Relaxed structures: I4/mmm RbAgO(101) on Pmc21 ScAlN2(100) [wurtzite (11-20)]

1 cell of RbAgO(101) on 2 of ScAlN2(100), with [11-1] along [01-1]; the film is strained by +2.8% and −1.0% in the plane and −1.0% along its normal. The learned potential PET-MAD placed the film on the substrate, for up to three pairs of terminations. DFT then relaxed up to 6 Å on each side of the interface, with the rest of the substrate held and the rest of the film rigid, and the same atoms of each slab alone.

The interface (16 Ag, 24 Al, 48 N, 16 O, 16 Rb and 24 Sc atoms), relaxed in r2SCAN+rVV10:
144
Lattice="4.9339 5.9155 0 -4.9339 5.9155 0 0 0 53.76" pbc="T T F"
Sc -0.033 4.91 7.319
Sc -2.5 6.927 7.317
Sc 2.434 6.927 7.317
Sc -0.033 10.825 7.319
N -0.392 0.983 7.453
N -2.856 4.938 7.453
N 2.078 4.938 7.453
N -0.392 6.899 7.453
Al 0.052 1.985 8.997
N -0.512 3.794 8.955
Al -2.413 3.933 8.996
Al 2.521 3.933 8.996
Al 0.052 7.901 8.997
N -2.982 8.04 8.955
N 1.951 8.04 8.955
N -0.512 9.71 8.955
N -0.313 1.086 10.684
N -2.78 4.832 10.684
N 2.154 4.832 10.684
Sc -0.01 4.878 10.659
Sc -2.48 6.955 10.658
N -0.313 7.002 10.684
Sc 2.454 6.955 10.658
Sc -0.01 10.793 10.659
Al 0.092 2.013 12.322
N -0.497 3.784 12.322
Al -2.375 3.903 12.322
Al 2.559 3.903 12.322
Al 0.092 7.928 12.322
N -2.964 8.047 12.322
N 1.97 8.047 12.322
N -0.497 9.7 12.322
N -0.308 1.085 13.982
N -2.775 4.83 13.982
N 2.159 4.83 13.982
Sc -0.003 4.878 13.982
Sc -2.47 6.953 13.982
N -0.308 7.001 13.982
Sc 2.464 6.953 13.982
Sc -0.003 10.793 13.982
Al 0.092 2.013 15.643
N -0.497 3.784 15.643
Al -2.375 3.903 15.643
Al 2.559 3.903 15.643
Al 0.092 7.928 15.643
N -2.964 8.047 15.643
N 1.97 8.047 15.643
N -0.497 9.7 15.643
N -0.308 1.085 17.304
N -2.775 4.83 17.304
N 2.159 4.83 17.304
Sc -0.003 4.878 17.304
Sc -2.47 6.953 17.304
N -0.308 7.001 17.304
Sc 2.464 6.953 17.304
Sc -0.003 10.793 17.304
Al 0.092 2.013 18.965
N -0.497 3.784 18.965
Al -2.375 3.903 18.965
Al 2.559 3.903 18.965
Al 0.092 7.928 18.965
N -2.964 8.047 18.965
N 1.97 8.047 18.965
N -0.497 9.7 18.965
N -0.308 1.085 20.626
N -2.775 4.83 20.626
N 2.159 4.83 20.626
Sc -0.003 4.878 20.626
Sc -2.47 6.953 20.626
N -0.308 7.001 20.626
Sc 2.464 6.953 20.626
Sc -0.003 10.793 20.626
Al 0.091 2.023 22.243
Al -2.366 3.9 22.243
Al 0.102 7.95 22.249
N -0.474 3.811 22.313
Al 2.553 3.888 22.301
N -2.961 8.024 22.298
N 1.986 8.037 22.295
N -0.497 9.713 22.294
N -0.366 1.101 23.887
N -2.83 4.822 23.862
N -0.286 7.02 23.907
N 2.168 4.8 23.981
Sc 0.043 4.929 24.001
Sc -2.433 6.917 23.977
Sc 2.423 6.899 23.98
Sc -0.067 10.817 23.993
Al 0.249 2.272 25.176
Al -2.302 3.666 25.191
Al 0.159 8.137 25.34
N -0.567 3.81 25.589
N -2.971 7.966 25.586
N 1.928 7.993 25.642
Al 2.58 3.8 25.7
N -0.493 9.765 25.657
O 2.105 4.491 27.273
Rb 3.827 6.473 27.359
Ag 0.557 3.47 28.308
Ag -1.487 9.201 28.443
Rb -2.986 3.917 28.49
O -0.852 2.385 29.405
O -0.053 8.178 29.494
Ag 0.565 1.089 30.121
Ag -1.501 6.877 30.101
Rb 1.914 6.502 30.257
O -2.992 5.624 30.745
Rb -1.135 3.785 31.811
Rb 0.112 9.7 31.811
O 1.964 7.827 32.846
Rb -2.963 6.928 33.326
Ag 3.414 6.545 33.535
Ag 0.515 6.561 33.549
O -0.08 11.178 34.238
O -0.916 5.281 34.267
Ag 0.524 3.992 34.965
Ag -1.512 9.895 34.951
Rb -2.967 3.611 35.176
O 1.974 2.711 35.653
Rb 0.152 0.823 36.709
Rb -1.147 6.752 36.724
O -2.97 4.862 37.776
Rb 1.971 3.963 38.255
Ag -1.52 3.581 38.465
Ag 0.515 9.511 38.479
O -0.08 2.297 39.168
O -0.916 8.232 39.197
Ag 0.524 6.942 39.894
Ag 3.422 6.93 39.881
Rb -2.967 6.561 40.105
O 1.974 5.662 40.583
Rb -1.112 9.728 41.603
Rb 0.148 3.837 41.657
O -2.951 7.887 42.715
Rb 2.065 7.055 43.146
Ag 0.506 0.692 43.388
Ag -1.469 6.664 43.46
O 3.974 5.309 44.007
O 0.002 5.438 44.245
Ag 0.505 10 44.727
Rb 2.003 3.632 44.895
Ag -1.483 4.129 44.859
O 1.973 8.763 45.379
Rb 0.619 6.92 46.493

The strained slab of I4/mmm RbAgO(101) alone (16 Ag, 16 O and 16 Rb atoms), relaxed in r2SCAN+rVV10:
48
Lattice="4.9339 5.9155 0 -4.9339 5.9155 0 0 0 33.6" pbc="T T F"
Rb 3.296 6.587 7.079
O 1.949 4.706 8.102
Rb -3.005 3.929 8.629
Ag 0.487 3.428 8.657
Ag -1.523 9.383 8.767
O -0.999 2.138 9.285
O -0.058 8.166 9.498
Ag 0.466 0.905 10.058
Ag -1.522 6.874 10.13
Rb 1.862 6.415 10.376
O -2.993 5.594 10.8
Rb -1.136 3.718 11.857
Rb 0.11 9.654 11.904
O 1.966 7.801 12.925
Rb -2.96 6.902 13.404
Ag 0.517 6.535 13.628
Ag 3.416 6.52 13.614
O -0.913 5.255 14.346
O -0.077 11.152 14.317
Ag 0.527 3.966 15.043
Ag -1.509 9.869 15.03
Rb -2.964 3.585 15.255
O 1.977 2.686 15.732
Rb 0.154 0.797 16.788
Rb -1.144 6.727 16.803
O -2.967 4.836 17.855
Rb 1.973 3.937 18.334
Ag -1.518 3.555 18.544
Ag 0.517 9.486 18.558
O -0.077 2.272 19.246
O -0.913 8.206 19.275
Ag 0.527 6.917 19.973
Ag 3.424 6.904 19.96
Rb -2.964 6.536 20.184
O 1.977 5.636 20.662
Rb 0.151 3.812 21.736
Rb -1.11 9.703 21.681
O -2.948 7.861 22.794
Rb 2.067 7.03 23.225
Ag 0.509 0.667 23.466
Ag -1.466 6.639 23.539
O 3.977 5.284 24.086
O 0.004 5.412 24.324
Ag 0.507 9.974 24.805
Ag -1.481 4.103 24.938
Rb 2.005 3.606 24.974
O 1.976 8.737 25.457
Rb 0.621 6.895 26.572

The interface (16 Ag, 24 Al, 48 N, 16 O, 16 Rb and 24 Sc atoms), relaxed in r2SCAN+rVV10:
144
Lattice="4.9339 5.9155 0 -4.9339 5.9155 0 0 0 53.76" pbc="T T F"
N -0.549 3.836 7.279
N -3.016 7.997 7.279
N 1.918 7.997 7.279
N -0.549 9.751 7.279
Al 0.166 2.229 7.588
Al -2.301 3.689 7.588
Al 2.633 3.689 7.588
Al 0.166 8.144 7.588
Sc -0.011 4.914 8.897
Sc -2.479 6.919 8.896
Sc 2.455 6.919 8.896
Sc -0.011 10.83 8.897
N -0.335 1.103 8.983
N -2.802 4.816 8.983
N 2.132 4.816 8.983
N -0.335 7.018 8.983
Al 0.088 2.025 10.637
N -0.497 3.802 10.585
Al -2.38 3.891 10.637
Al 2.554 3.891 10.637
Al 0.088 7.941 10.637
N -2.963 8.029 10.586
N 1.971 8.029 10.586
N -0.497 9.717 10.585
N -0.308 1.085 12.264
N -2.775 4.83 12.264
N 2.159 4.83 12.264
Sc -0.003 4.878 12.264
Sc -2.47 6.953 12.264
N -0.308 7.001 12.264
Sc 2.464 6.953 12.264
Sc -0.003 10.793 12.264
Al 0.092 2.013 13.925
N -0.497 3.784 13.925
Al -2.375 3.903 13.925
Al 2.559 3.903 13.925
Al 0.092 7.928 13.925
N -2.964 8.047 13.925
N 1.97 8.047 13.925
N -0.497 9.7 13.925
N -0.308 1.085 15.586
N -2.775 4.83 15.586
N 2.159 4.83 15.586
Sc -0.003 4.878 15.586
Sc -2.47 6.953 15.586
N -0.308 7.001 15.586
Sc 2.464 6.953 15.586
Sc -0.003 10.793 15.586
Al 0.092 2.013 17.247
N -0.497 3.784 17.247
Al -2.375 3.903 17.247
Al 2.559 3.903 17.247
Al 0.092 7.928 17.247
N -2.964 8.047 17.247
N 1.97 8.047 17.247
N -0.497 9.7 17.247
N -0.308 1.085 18.908
N -2.775 4.83 18.908
N 2.159 4.83 18.908
Sc -0.003 4.878 18.908
Sc -2.47 6.953 18.908
N -0.308 7.001 18.908
Sc 2.464 6.953 18.908
Sc -0.003 10.793 18.908
Al 0.092 2.013 20.569
N -0.497 3.784 20.569
Al -2.375 3.903 20.569
Al 2.559 3.903 20.569
Al 0.092 7.928 20.569
N -2.964 8.047 20.569
N 1.97 8.047 20.569
N -0.497 9.7 20.569
N -0.356 1.088 22.187
N -2.776 4.818 22.239
N 2.134 4.839 22.194
Sc -2.445 6.94 22.2
N -0.287 6.987 22.208
Sc -0.006 10.799 22.227
Sc -0.029 4.867 22.252
Sc 2.415 6.96 22.276
Al 0.067 2.028 23.807
Al 2.548 3.919 23.834
N -2.987 8.061 23.817
Al -2.427 3.892 23.949
Al 0.065 7.863 23.909
N -0.504 9.665 23.882
N -0.521 3.806 23.972
N 1.955 8.006 24.035
N -0.204 0.995 25.359
N 2.181 4.938 25.398
N -0.547 6.838 25.406
Sc -2.657 6.866 25.415
N -2.965 4.849 25.504
Sc -0.098 10.843 25.479
Sc 0.057 4.911 25.589
Sc 2.65 6.922 25.702
Rb 0.371 8.667 27.368
O 2.446 7.122 27.794
Ag 1.098 5.688 28.498
Ag 3.941 5.885 28.546
Rb -2.43 6.052 28.546
O -0.35 4.496 29.29
O 0.37 10.55 29.439
Ag 1.056 3.188 29.977
Rb -2.372 2.865 30.177
Ag -1.04 9.254 30.169
O -2.425 7.861 30.738
Rb -0.563 6.014 31.772
Rb -4.271 6.059 31.841
O -2.443 4.182 32.828
Rb 2.483 3.283 33.307
Ag -0.994 2.916 33.531
Ag 1.041 8.816 33.516
O 0.436 1.636 34.248
O -0.4 7.533 34.219
Ag 1.032 6.25 34.932
Ag 3.93 6.263 34.946
Rb -2.447 5.882 35.157
O 2.48 4.982 35.635
Rb 0.668 3.108 36.705
Rb -0.631 9.009 36.69
O -2.443 7.133 37.757
Rb 2.483 6.234 38.237
Ag -3.893 5.852 38.446
Ag -0.994 5.867 38.46
O -0.4 10.484 39.149
O 0.436 4.587 39.178
Ag -1.004 3.298 39.876
Ag 1.032 9.201 39.862
Rb -2.447 8.832 40.087
O 2.48 7.933 40.564
Rb 0.633 6.084 41.584
Rb 4.306 6.108 41.638
O 2.471 4.242 42.696
Rb -2.544 3.411 43.127
Ag 0.99 3.019 43.441
Ag -0.986 8.879 43.369
O 0.48 7.58 43.988
O -0.481 1.794 44.227
Ag -0.984 6.355 44.708
Ag -3.93 6.4 44.84
Rb 2.452 5.903 44.876
O -2.452 5.118 45.36
Rb -1.098 3.276 46.475
